Relaxed structures from a DFT study of SiH2Cl2 adsorbed on Co/Si-terminated CoSi(100) precovered with 8.5 Cl per nm²

They can include metastable forms and reference structures, such as a clean host or a free molecule. Learned potentials proposed many of the starting structures, and made any amorphous part.

A slab (Cl12Co48H2Si49), relaxed in rev-vdW-DF2 with the first 48 atoms held:
111
Lattice="12.4992 0 0 -3.1248 9.3744 0 0 0 27.5" pbc="T T F"
Co 0 2.219 6
Co 6.25 2.219 6
Co 3.125 5.344 6
Co 9.374 5.344 6
Co 0 8.469 6
Co 6.25 8.469 6
Si 0.983 0 6.055
Si 7.232 0 6.055
Si 4.107 3.125 6.055
Si 10.357 3.125 6.055
Si 0.983 6.25 6.055
Si 7.232 6.25 6.055
Si 4.687 0.58 6.874
Si 10.937 0.58 6.874
Co 2.468 1.562 6.929
Co 8.718 1.562 6.929
Si 1.562 3.704 6.874
Si 7.812 3.704 6.874
Co -0.657 4.687 6.929
Co 5.593 4.687 6.929
Si -1.562 6.829 6.874
Si 4.687 6.829 6.874
Co 2.468 7.812 6.929
Co 8.718 7.812 6.929
Co 4.687 2.468 8.21
Co 10.937 2.468 8.21
Co 1.562 5.593 8.21
Co 7.812 5.593 8.21
Co -1.562 8.718 8.21
Co 4.687 8.718 8.21
Si 0.58 1.562 8.264
Si 6.829 1.562 8.264
Si 3.704 4.687 8.264
Si 9.954 4.687 8.264
Si 0.58 7.812 8.264
Si 6.829 7.812 8.264
Co 5.344 0 9.138
Co 11.594 0 9.138
Si 3.125 0.983 9.084
Si 9.374 0.983 9.084
Co 2.219 3.125 9.138
Co 8.469 3.125 9.138
Si 0 4.107 9.084
Si 6.25 4.107 9.084
Co -0.906 6.25 9.138
Co 5.344 6.25 9.138
Si 3.125 7.232 9.084
Si 9.374 7.232 9.084
Co 0.006 2.207 10.409
Co 6.255 2.207 10.41
Co 3.148 5.361 10.404
Co 9.398 5.361 10.405
Co -0.001 8.464 10.439
Co 6.248 8.463 10.439
Si 4.106 3.098 10.473
Si 10.356 3.098 10.473
Si 0.989 6.261 10.469
Si 7.239 6.26 10.469
Si -2.142 9.351 10.536
Si 4.107 9.351 10.537
Co 2.481 1.534 11.311
Co 8.731 1.533 11.312
Si 1.585 3.668 11.285
Si 7.834 3.666 11.287
Co -0.642 4.627 11.3
Co 5.608 4.626 11.299
Si -1.53 6.793 11.328
Si 4.72 6.793 11.327
Si 4.636 0.551 11.369
Si 10.885 0.551 11.367
Co 2.508 7.794 11.359
Co 8.758 7.794 11.359
Co 1.577 5.581 12.52
Co 7.828 5.579 12.52
Co 4.752 2.491 12.588
Co 11.001 2.491 12.586
Si 0.63 1.538 12.725
Si 6.88 1.537 12.728
Si 3.688 4.701 12.714
Si 9.938 4.699 12.716
Co -1.602 8.603 12.726
Co 4.648 8.601 12.729
Si 0.621 7.749 12.775
Si 6.871 7.748 12.773
Co 2.252 3.079 13.429
Co 8.5 3.076 13.433
Co -0.881 6.11 13.411
Co 5.37 6.108 13.407
Co 2.227 9.306 13.439
Co 8.475 9.307 13.435
Si 0.136 3.993 13.509
Si 6.386 3.994 13.51
Si 3.143 7.06 13.674
Si 9.392 7.062 13.672
Si 9.905 1.449 14.286
Si 3.659 1.455 14.292
Cl -0.942 9.265 14.863
Cl 5.313 9.255 14.877
Cl -0.527 4.878 15.411
Cl 5.726 4.892 15.415
Cl 5.181 0.66 15.669
Cl 11.438 0.671 15.662
Cl 8.943 2.949 15.691
Cl 2.702 2.959 15.683
Cl 2.761 6.73 15.726
Cl 9 6.736 15.728
Cl -0.045 7.422 17.968
Cl 1.337 0.878 18.454
H 9.649 7.572 18.674
Si -1.594 8.28 19.01
H -1.269 8.236 20.455

A slab (Cl12Co48H2Si49), relaxed in rev-vdW-DF2 with the first 48 atoms held:
111
Lattice="12.4992 0 0 -3.1248 9.3744 0 0 0 27.5" pbc="T T F"
Co 0 2.219 6
Co 6.25 2.219 6
Co 3.125 5.344 6
Co 9.374 5.344 6
Co 0 8.469 6
Co 6.25 8.469 6
Si 0.983 0 6.055
Si 7.232 0 6.055
Si 4.107 3.125 6.055
Si 10.357 3.125 6.055
Si 0.983 6.25 6.055
Si 7.232 6.25 6.055
Si 4.687 0.58 6.874
Si 10.937 0.58 6.874
Co 2.468 1.562 6.929
Co 8.718 1.562 6.929
Si 1.562 3.704 6.874
Si 7.812 3.704 6.874
Co -0.657 4.687 6.929
Co 5.593 4.687 6.929
Si -1.562 6.829 6.874
Si 4.687 6.829 6.874
Co 2.468 7.812 6.929
Co 8.718 7.812 6.929
Co 4.687 2.468 8.21
Co 10.937 2.468 8.21
Co 1.562 5.593 8.21
Co 7.812 5.593 8.21
Co -1.562 8.718 8.21
Co 4.687 8.718 8.21
Si 0.58 1.562 8.264
Si 6.829 1.562 8.264
Si 3.704 4.687 8.264
Si 9.954 4.687 8.264
Si 0.58 7.812 8.264
Si 6.829 7.812 8.264
Co 5.344 0 9.138
Co 11.594 0 9.138
Si 3.125 0.983 9.084
Si 9.374 0.983 9.084
Co 2.219 3.125 9.138
Co 8.469 3.125 9.138
Si 0 4.107 9.084
Si 6.25 4.107 9.084
Co -0.906 6.25 9.138
Co 5.344 6.25 9.138
Si 3.125 7.232 9.084
Si 9.374 7.232 9.084
Co 0.012 2.235 10.415
Co 6.271 2.203 10.411
Co 3.139 5.367 10.416
Co 9.405 5.356 10.41
Co 0.024 8.459 10.428
Co 6.241 8.457 10.436
Si 4.115 3.116 10.457
Si 10.359 3.119 10.486
Si 0.984 6.261 10.496
Si 7.239 6.255 10.467
Si 4.112 9.341 10.542
Si -2.144 9.36 10.478
Si 4.701 0.571 11.3
Co 2.492 1.519 11.302
Co 8.729 1.529 11.307
Si 1.588 3.687 11.289
Si 7.849 3.668 11.284
Co 5.61 4.632 11.3
Si -1.547 6.812 11.35
Si 4.715 6.79 11.332
Co 8.765 7.776 11.33
Si 10.882 0.523 11.372
Co -0.666 4.684 11.405
Co 2.489 7.813 11.408
Co 4.725 2.491 12.541
Co 7.828 5.574 12.516
Co 10.977 2.446 12.572
Co 1.557 5.594 12.576
Co -1.528 8.725 12.579
Si 0.585 1.532 12.727
Si 6.882 1.54 12.743
Si 3.678 4.674 12.745
Co 4.615 8.591 12.746
Si 9.934 4.721 12.764
Si 6.878 7.748 12.754
Si 0.6 7.78 12.833
Co 2.242 3.042 13.388
Co 8.506 3.059 13.425
Co 5.374 6.106 13.406
Co 8.544 9.267 13.441
Si 3.184 0.917 13.519
Si 0.143 3.951 13.529
Si 6.395 3.982 13.493
Co 2.162 9.367 13.487
Co -0.907 6.228 13.584
Si 3.169 7.013 13.687
Si 9.359 7.112 13.723
Si 9.935 1.427 14.305
Cl 5.39 9.186 14.819
Cl -0.465 7.62 15.267
Cl 2.418 1.864 15.39
Cl 5.655 4.774 15.39
Cl 5.548 0.851 15.451
Cl -0.573 4.375 15.484
Cl 11.466 0.608 15.661
Cl 8.903 2.859 15.685
Cl 8.793 6.598 15.698
Cl 2.845 6.774 15.749
H 5.937 7.211 17.148
Cl 8.255 0.337 18.348
Si 5.955 7.831 18.492
Cl 7.909 7.979 19.112
H 5.192 7.062 19.503

A slab (Cl12Co48H2Si49), relaxed in rev-vdW-DF2 with the first 48 atoms held:
111
Lattice="12.4992 0 0 -3.1248 9.3744 0 0 0 27.5" pbc="T T F"
Co 0 2.219 6
Co 6.25 2.219 6
Co 3.125 5.344 6
Co 9.374 5.344 6
Co 0 8.469 6
Co 6.25 8.469 6
Si 0.983 0 6.055
Si 7.232 0 6.055
Si 4.107 3.125 6.055
Si 10.357 3.125 6.055
Si 0.983 6.25 6.055
Si 7.232 6.25 6.055
Si 4.687 0.58 6.874
Si 10.937 0.58 6.874
Co 2.468 1.562 6.929
Co 8.718 1.562 6.929
Si 1.562 3.704 6.874
Si 7.812 3.704 6.874
Co -0.657 4.687 6.929
Co 5.593 4.687 6.929
Si -1.562 6.829 6.874
Si 4.687 6.829 6.874
Co 2.468 7.812 6.929
Co 8.718 7.812 6.929
Co 4.687 2.468 8.21
Co 10.937 2.468 8.21
Co 1.562 5.593 8.21
Co 7.812 5.593 8.21
Co -1.562 8.718 8.21
Co 4.687 8.718 8.21
Si 0.58 1.562 8.264
Si 6.829 1.562 8.264
Si 3.704 4.687 8.264
Si 9.954 4.687 8.264
Si 0.58 7.812 8.264
Si 6.829 7.812 8.264
Co 5.344 0 9.138
Co 11.594 0 9.138
Si 3.125 0.983 9.084
Si 9.374 0.983 9.084
Co 2.219 3.125 9.138
Co 8.469 3.125 9.138
Si 0 4.107 9.084
Si 6.25 4.107 9.084
Co -0.906 6.25 9.138
Co 5.344 6.25 9.138
Si 3.125 7.232 9.084
Si 9.374 7.232 9.084
Co 0.006 2.207 10.409
Co 6.255 2.207 10.41
Co 3.148 5.361 10.404
Co 9.398 5.361 10.405
Co 0 8.464 10.439
Co 6.249 8.463 10.439
Si 4.106 3.098 10.473
Si 10.356 3.098 10.473
Si 0.989 6.261 10.469
Si 7.239 6.26 10.469
Si -2.142 9.351 10.536
Si 4.107 9.351 10.537
Co 2.481 1.534 11.311
Co 8.731 1.533 11.312
Si 1.585 3.668 11.285
Si 7.835 3.666 11.287
Co -0.642 4.627 11.3
Co 5.609 4.626 11.299
Si -1.53 6.793 11.328
Si 4.72 6.793 11.327
Si 4.636 0.551 11.369
Si 10.886 0.551 11.367
Co 2.508 7.794 11.359
Co 8.758 7.794 11.359
Co 1.577 5.581 12.52
Co 7.828 5.579 12.52
Co 4.752 2.491 12.588
Co 11.001 2.491 12.586
Si 0.63 1.538 12.726
Si 6.88 1.537 12.728
Si 3.689 4.701 12.714
Si 9.938 4.699 12.716
Co -1.602 8.603 12.726
Co 4.649 8.601 12.729
Si 0.621 7.749 12.776
Si 6.871 7.748 12.773
Co 2.252 3.079 13.429
Co 8.501 3.076 13.433
Co -0.881 6.11 13.411
Co 5.37 6.108 13.407
Co 2.227 9.307 13.439
Co 8.476 9.307 13.436
Si 0.136 3.993 13.509
Si 6.386 3.994 13.511
Si 3.143 7.06 13.674
Si 9.392 7.062 13.672
Si 9.905 1.449 14.286
Si 3.659 1.455 14.292
Cl -0.941 9.265 14.864
Cl 5.314 9.255 14.877
Cl -0.527 4.878 15.411
Cl 5.726 4.892 15.415
Cl 5.181 0.66 15.669
Cl 11.438 0.672 15.663
Cl 8.943 2.949 15.691
Cl 2.702 2.959 15.683
Cl 2.762 6.73 15.726
Cl 9.001 6.736 15.728
Cl -0.035 7.408 17.977
Cl 1.362 0.873 18.454
H 9.659 7.573 18.678
Si -1.581 8.276 19.015
H -1.259 8.233 20.46

A slab (Cl12Co48H2Si49), relaxed in rev-vdW-DF2 with the first 48 atoms held:
111
Lattice="12.4992 0 0 -3.1248 9.3744 0 0 0 27.5" pbc="T T F"
Co 0 2.219 6
Co 6.25 2.219 6
Co 3.125 5.344 6
Co 9.374 5.344 6
Co 0 8.469 6
Co 6.25 8.469 6
Si 0.983 0 6.055
Si 7.232 0 6.055
Si 4.107 3.125 6.055
Si 10.357 3.125 6.055
Si 0.983 6.25 6.055
Si 7.232 6.25 6.055
Si 4.687 0.58 6.874
Si 10.937 0.58 6.874
Co 2.468 1.562 6.929
Co 8.718 1.562 6.929
Si 1.562 3.704 6.874
Si 7.812 3.704 6.874
Co -0.657 4.687 6.929
Co 5.593 4.687 6.929
Si -1.562 6.829 6.874
Si 4.687 6.829 6.874
Co 2.468 7.812 6.929
Co 8.718 7.812 6.929
Co 4.687 2.468 8.21
Co 10.937 2.468 8.21
Co 1.562 5.593 8.21
Co 7.812 5.593 8.21
Co -1.562 8.718 8.21
Co 4.687 8.718 8.21
Si 0.58 1.562 8.264
Si 6.829 1.562 8.264
Si 3.704 4.687 8.264
Si 9.954 4.687 8.264
Si 0.58 7.812 8.264
Si 6.829 7.812 8.264
Co 5.344 0 9.138
Co 11.594 0 9.138
Si 3.125 0.983 9.084
Si 9.374 0.983 9.084
Co 2.219 3.125 9.138
Co 8.469 3.125 9.138
Si 0 4.107 9.084
Si 6.25 4.107 9.084
Co -0.906 6.25 9.138
Co 5.344 6.25 9.138
Si 3.125 7.232 9.084
Si 9.374 7.232 9.084
Co -0.008 2.203 10.424
Co 6.262 2.213 10.41
Co 3.127 5.336 10.409
Co 9.405 5.354 10.419
Co -0.009 8.461 10.426
Co 6.25 8.477 10.413
Si 4.117 3.109 10.474
Si 10.357 3.106 10.53
Si 0.988 6.256 10.492
Si 7.242 6.252 10.457
Si -2.137 9.344 10.513
Si 4.094 9.368 10.478
Si 10.929 0.58 11.331
Co 2.517 1.529 11.274
Co 8.768 1.514 11.343
Si 1.581 3.669 11.282
Si 7.835 3.658 11.306
Co 5.631 4.662 11.278
Si -1.524 6.793 11.32
Co 2.475 7.801 11.298
Si 4.647 0.541 11.385
Co -0.669 4.654 11.374
Si 4.627 6.771 11.353
Co 8.724 7.806 11.386
Co 7.857 5.563 12.52
Si 0.682 1.492 12.644
Co 4.758 2.51 12.595
Co 1.586 5.539 12.58
Co 4.703 8.675 12.575
Si 6.829 1.526 12.701
Si 3.773 4.659 12.721
Si 6.808 7.777 12.695
Co -1.579 8.608 12.689
Co 11.014 2.457 12.767
Si 0.644 7.818 12.753
Si 9.943 4.608 12.863
Co 2.274 3.019 13.389
Co 8.443 2.981 13.445
Co 5.435 6.117 13.433
Si 0.126 4.064 13.534
Si 6.342 4.056 13.522
Si 9.435 7.012 13.502
Co 8.372 9.347 13.501
Co 2.259 9.363 13.51
Co -0.891 6.117 13.578
Si 9.205 0.794 13.741
Si 3.716 1.458 14.333
Si 3.756 7.648 14.299
Cl 2.315 6.104 14.692
H -0.175 6.798 14.731
Cl 11.468 1.658 14.93
Cl -0.998 9.354 14.892
Cl 8.448 7.781 15.302
Cl 1.288 3.429 15.38
Cl 7.251 3.442 15.426
Cl 5.215 6.565 15.654
Cl 2.703 8.926 15.735
Cl 8.838 0.48 15.82
Si -1.152 6.023 15.948
Cl 4.104 2.128 16.29
Cl 10.304 4.304 16.493
H -1.965 7.139 16.463
Cl 0.443 6.062 17.292

A slab (Cl12Co48H2Si49), relaxed in rev-vdW-DF2 with the first 48 atoms held:
111
Lattice="12.4992 0 0 -3.1248 9.3744 0 0 0 25" pbc="T T F"
Co 0 2.219 6
Co 6.25 2.219 6
Co 3.125 5.344 6
Co 9.374 5.344 6
Co 0 8.469 6
Co 6.25 8.469 6
Si 0.983 0 6.055
Si 7.232 0 6.055
Si 4.107 3.125 6.055
Si 10.357 3.125 6.055
Si 0.983 6.25 6.055
Si 7.232 6.25 6.055
Si 4.687 0.58 6.874
Si 10.937 0.58 6.874
Co 2.468 1.562 6.929
Co 8.718 1.562 6.929
Si 1.562 3.704 6.874
Si 7.812 3.704 6.874
Co -0.657 4.687 6.929
Co 5.593 4.687 6.929
Si -1.562 6.829 6.874
Si 4.687 6.829 6.874
Co 2.468 7.812 6.929
Co 8.718 7.812 6.929
Co 4.687 2.468 8.21
Co 10.937 2.468 8.21
Co 1.562 5.593 8.21
Co 7.812 5.593 8.21
Co -1.562 8.718 8.21
Co 4.687 8.718 8.21
Si 0.58 1.562 8.264
Si 6.829 1.562 8.264
Si 3.704 4.687 8.264
Si 9.954 4.687 8.264
Si 0.58 7.812 8.264
Si 6.829 7.812 8.264
Co 5.344 0 9.139
Co 11.594 0 9.139
Si 3.125 0.983 9.084
Si 9.374 0.983 9.084
Co 2.219 3.125 9.139
Co 8.469 3.125 9.139
Si 0 4.107 9.084
Si 6.25 4.107 9.084
Co -0.906 6.25 9.139
Co 5.344 6.25 9.139
Si 3.125 7.232 9.084
Si 9.374 7.232 9.084
Co 0.004 2.242 10.414
Co 6.25 2.212 10.412
Co 3.119 5.336 10.436
Co 9.393 5.356 10.408
Co 0.008 8.45 10.418
Co 6.25 8.457 10.42
Si 4.11 3.107 10.511
Si 10.356 3.134 10.472
Si 0.978 6.224 10.518
Si 7.238 6.271 10.458
Si -2.149 9.37 10.465
Si 4.123 9.351 10.499
Si 4.72 0.548 11.299
Co 2.513 1.502 11.304
Co 8.734 1.542 11.28
Si 1.582 3.684 11.3
Si 7.826 3.676 11.282
Si -1.574 6.822 11.328
Si 4.722 6.793 11.315
Co 8.758 7.787 11.323
Si 10.873 0.522 11.364
Co -0.657 4.691 11.415
Co 5.598 4.656 11.366
Co 2.512 7.759 11.354
Co 10.953 2.446 12.549
Co 7.834 5.616 12.511
Co -1.545 8.749 12.567
Si 0.564 1.524 12.686
Si 6.908 1.497 12.677
Co 4.725 2.411 12.665
Si 3.716 4.631 12.747
Si 9.927 4.74 12.747
Co 1.536 5.549 12.716
Si 0.566 7.8 12.676
Co 4.708 8.637 12.664
Si 6.882 7.776 12.79
Co 2.195 3.017 13.369
Co 8.501 3.1 13.389
Co 8.533 9.277 13.434
Si 3.18 0.853 13.513
Si 0.057 3.866 13.532
Si 6.436 4.103 13.521
Co 5.364 6.127 13.545
Co -0.985 6.298 13.535
Si 3.232 7.132 13.547
Co 2.166 9.225 13.459
Si 9.318 7.141 13.73
Si 9.963 1.483 14.309
Cl 5.343 9.362 14.8
Cl 5.376 2.833 14.921
H 5.993 6.616 14.874
Cl 1.949 6.082 14.971
Cl -0.856 7.662 15.24
Cl 2.39 1.783 15.365
Cl -0.551 4.25 15.525
Cl 2.125 9.209 15.629
Cl 11.477 0.621 15.651
Cl 8.952 2.921 15.666
Cl 8.685 6.623 15.682
H 3.93 4.8 16.02
Si 5.058 5.747 15.983
Cl 6.519 4.827 17.137
Cl 4.479 7.346 17.157
